Relaxed surfaces of Mg2MnO4 (P4122)

Miller indices refer to the conventional cell with roughly a = 5.9 Å, c = 8.3 Å. A slab's termination, or an adsorbate's site, needn't be the most stable one. Unless it was free, the lattice is the bulk crystal's, which may come from another functional.

A (001) slab with H added as an adsorbate (1 H, 16 Mg, 8 Mn and 32 O atoms, net moment 1 μB), relaxed in r2SCAN with the first 15 atoms held:
57
Lattice="8.3416 0 0 0 8.3416 0 0 0 22.5395" pbc="T T F"
Mg 4.996 6.988 6.641
O 5.028 0.849 6.753
O 0.73 5.306 6.811
O 1.351 0.911 6.923
O 5.425 5.07 6.876
O 7.138 7.068 6.943
O 3.263 2.826 7.016
Mg 5.24 2.975 6.998
Mg 0.938 7.28 6.964
O 3.085 7.367 7.039
Mn 3.123 1.028 7.065
Mn 7.312 5.188 7.135
O 7.287 3.295 7.226
Mg 1.995 4.14 7.78
Mg 6.362 0.192 8.045
O 3.107 0.85 8.869
O 7.226 5.082 8.946
Mg 1.072 1.08 8.964
O 5.445 3.151 9.041
Mg 5.12 5.153 8.963
O 3.089 5.382 8.972
Mn 3.078 7.23 8.954
O 5.036 7.241 8.967
O 1.213 7.368 8.989
O 7.441 1.303 9.092
Mn 7.314 3.131 9.063
O 0.917 3.151 9.205
Mg 4.157 2.068 9.997
Mg 0.031 6.252 10.032
O 3.246 7.306 10.861
O 5.262 0.866 11.022
O 5.075 5.457 10.951
Mn 5.194 7.328 10.999
O 7.082 7.313 11.011
Mg 7.328 0.987 11.078
O 1.042 1.222 11.071
Mn 1.089 3.061 11.094
O 7.462 3.093 11.095
O 2.961 3.156 11.094
Mg 3.105 5.241 11.069
O 1.063 5.024 11.186
Mg 6.112 4.361 12.043
Mg 2.095 8.282 12.155
O 5.254 7.45 12.869
O 1.105 3.2 13.027
Mn 1.053 5.192 12.992
Mg 7.287 7.139 13.041
Mn 5.29 0.984 13.082
Mg 3.249 3.148 13.088
O 2.829 5.093 13.137
O 0.92 6.995 13.063
O 7.158 0.903 13.205
O 5.34 2.9 13.185
O 7.496 5.011 13.309
O 3.261 1.084 13.421
Mg 7.533 2.832 13.398
H 3.087 0.714 14.293

A (001) slab with H added as an adsorbate (1 H, 16 Mg, 8 Mn and 32 O atoms, net moment 1 μB), relaxed in r2SCAN with the first 15 atoms held:
57
Lattice="8.3416 0 0 0 8.3416 0 0 0 22.5395" pbc="T T F"
Mg 4.996 6.988 6.641
O 5.028 0.849 6.753
O 0.73 5.306 6.811
O 1.351 0.911 6.923
O 5.425 5.07 6.876
O 7.138 7.068 6.943
O 3.263 2.826 7.016
Mg 5.24 2.975 6.998
Mg 0.938 7.28 6.964
O 3.085 7.367 7.039
Mn 3.123 1.028 7.065
Mn 7.312 5.188 7.135
O 7.287 3.295 7.226
Mg 1.995 4.14 7.78
Mg 6.362 0.192 8.045
O 3.121 0.854 8.873
O 7.204 5.077 8.944
Mg 1.076 1.084 8.976
O 5.436 3.138 9.045
Mg 5.108 5.141 8.957
O 3.098 5.396 8.962
Mn 3.074 7.23 8.955
O 5.052 7.254 8.992
O 1.219 7.374 8.983
O 7.428 1.29 9.111
Mn 7.313 3.126 9.065
O 0.905 3.143 9.183
Mg 4.134 2.094 10.014
Mg 0.049 6.222 10.013
O 3.257 7.317 10.866
O 5.059 5.457 10.952
Mn 5.195 7.282 10.992
O 7.103 7.29 11.04
O 5.285 0.9 11.112
Mg 7.395 0.975 11.094
O 1.057 1.231 11.067
Mn 1.084 3.125 11.081
O 7.456 3.092 11.085
O 2.954 3.191 11.076
O 1.055 5.026 11.133
Mg 3.052 5.248 11.118
Mg 6.158 4.386 12.023
Mg 2.201 0.069 12.173
O 5.213 7.455 12.836
Mn 5.203 1.005 12.923
O 1.075 3.15 13.04
O 5.39 2.88 13.109
Mg 3.259 3.107 13.089
Mg 7.239 7.125 13.07
O 7.081 0.871 13.19
O 2.866 5.046 13.196
Mn 1.061 5.079 13.194
O 3.44 1.128 13.26
O 7.46 5.055 13.347
O 0.976 7.159 13.321
Mg 7.499 2.794 13.396
H 1.335 7.345 14.197

A (001) slab with H added as an adsorbate (1 H, 16 Mg, 8 Mn and 32 O atoms, net moment 1 μB), relaxed in r2SCAN with the first 15 atoms held:
57
Lattice="8.3416 0 0 0 8.3416 0 0 0 22.5395" pbc="T T F"
Mg 4.996 6.988 6.641
O 5.028 0.849 6.753
O 0.73 5.306 6.811
O 1.351 0.911 6.923
O 5.425 5.07 6.876
O 7.138 7.068 6.943
O 3.263 2.826 7.016
Mg 5.24 2.975 6.998
Mg 0.938 7.28 6.964
O 3.085 7.367 7.039
Mn 3.123 1.028 7.065
Mn 7.312 5.188 7.135
O 7.287 3.295 7.226
Mg 1.995 4.14 7.78
Mg 6.362 0.192 8.045
O 3.119 0.854 8.874
Mg 5.12 5.144 8.947
O 7.215 5.079 8.946
O 3.107 5.394 8.934
Mg 1.077 1.08 8.988
Mn 3.07 7.237 8.954
O 5.043 7.256 8.991
O 1.215 7.372 8.981
O 7.429 1.289 9.112
O 5.439 3.137 9.054
Mn 7.32 3.125 9.064
O 0.911 3.132 9.182
Mg 4.13 2.084 10.02
Mg 0.048 6.241 10.04
O 5.044 5.448 10.945
O 3.239 7.305 10.867
Mg 3.04 5.232 10.999
Mn 5.178 7.278 10.988
O 7.059 7.294 11.012
O 5.274 0.89 11.114
Mg 7.391 0.97 11.095
O 1.059 1.238 11.09
Mn 1.089 3.124 11.086
O 7.465 3.088 11.09
O 2.965 3.204 11.081
O 1.072 5.009 11.103
Mg 6.143 4.351 11.988
Mg 2.106 8.332 12.253
O 5.2 7.427 12.85
Mn 5.186 0.994 12.923
O 1.112 3.237 13.05
O 5.355 2.874 13.098
Mg 3.241 3.052 13.068
O 0.907 7.033 13.138
Mg 7.275 7.156 13.06
O 7.066 0.889 13.174
O 3.424 1.095 13.247
O 2.976 5.072 13.188
Mn 0.963 5.201 13.16
O 7.421 5.018 13.338
Mg 7.528 2.8 13.384
H 3.493 5.805 13.546

A (001) slab (16 Mg, 8 Mn and 32 O atoms), relaxed in r2SCAN with the first 15 atoms held:
56
Lattice="8.3416 0 0 0 8.3416 0 0 0 22.5395" pbc="T T F"
Mg 4.996 6.988 6.641
O 5.028 0.849 6.753
O 0.73 5.306 6.811
O 1.351 0.911 6.923
O 5.425 5.07 6.876
O 7.138 7.068 6.943
O 3.263 2.826 7.016
Mg 5.24 2.975 6.998
Mg 0.938 7.28 6.964
O 3.085 7.367 7.039
Mn 3.123 1.028 7.065
Mn 7.312 5.188 7.135
O 7.287 3.295 7.226
Mg 1.995 4.14 7.78
Mg 6.362 0.192 8.045
O 3.116 0.855 8.872
O 7.223 5.081 8.948
Mg 1.076 1.08 8.972
O 5.438 3.142 9.05
Mg 5.112 5.146 8.95
O 3.088 5.391 8.968
Mn 3.071 7.235 8.956
O 5.038 7.255 8.976
O 1.213 7.371 8.984
O 7.433 1.291 9.11
Mn 7.317 3.125 9.067
O 0.911 3.145 9.193
Mg 4.127 2.092 10.015
Mg 0.034 6.262 10.037
O 5.065 5.461 10.939
O 3.247 7.315 10.858
Mn 5.182 7.295 10.984
O 7.061 7.309 11
O 5.278 0.908 11.101
Mg 7.388 0.971 11.099
O 1.069 1.219 11.082
Mn 1.087 3.063 11.093
O 7.461 3.083 11.074
O 2.946 3.199 11.067
Mg 3.082 5.249 11.077
O 1.043 5.023 11.177
Mg 6.136 4.362 12.004
Mg 2.163 8.312 12.27
O 5.212 7.464 12.824
Mn 5.187 1.016 12.915
O 1.074 3.195 13.011
Mn 1.034 5.198 12.985
O 0.895 6.996 13.031
Mg 7.26 7.145 13.05
O 5.362 2.896 13.105
Mg 3.22 3.109 13.087
O 2.806 5.08 13.126
O 7.073 0.896 13.173
O 3.427 1.136 13.239
O 7.471 5.019 13.295
Mg 7.503 2.817 13.402
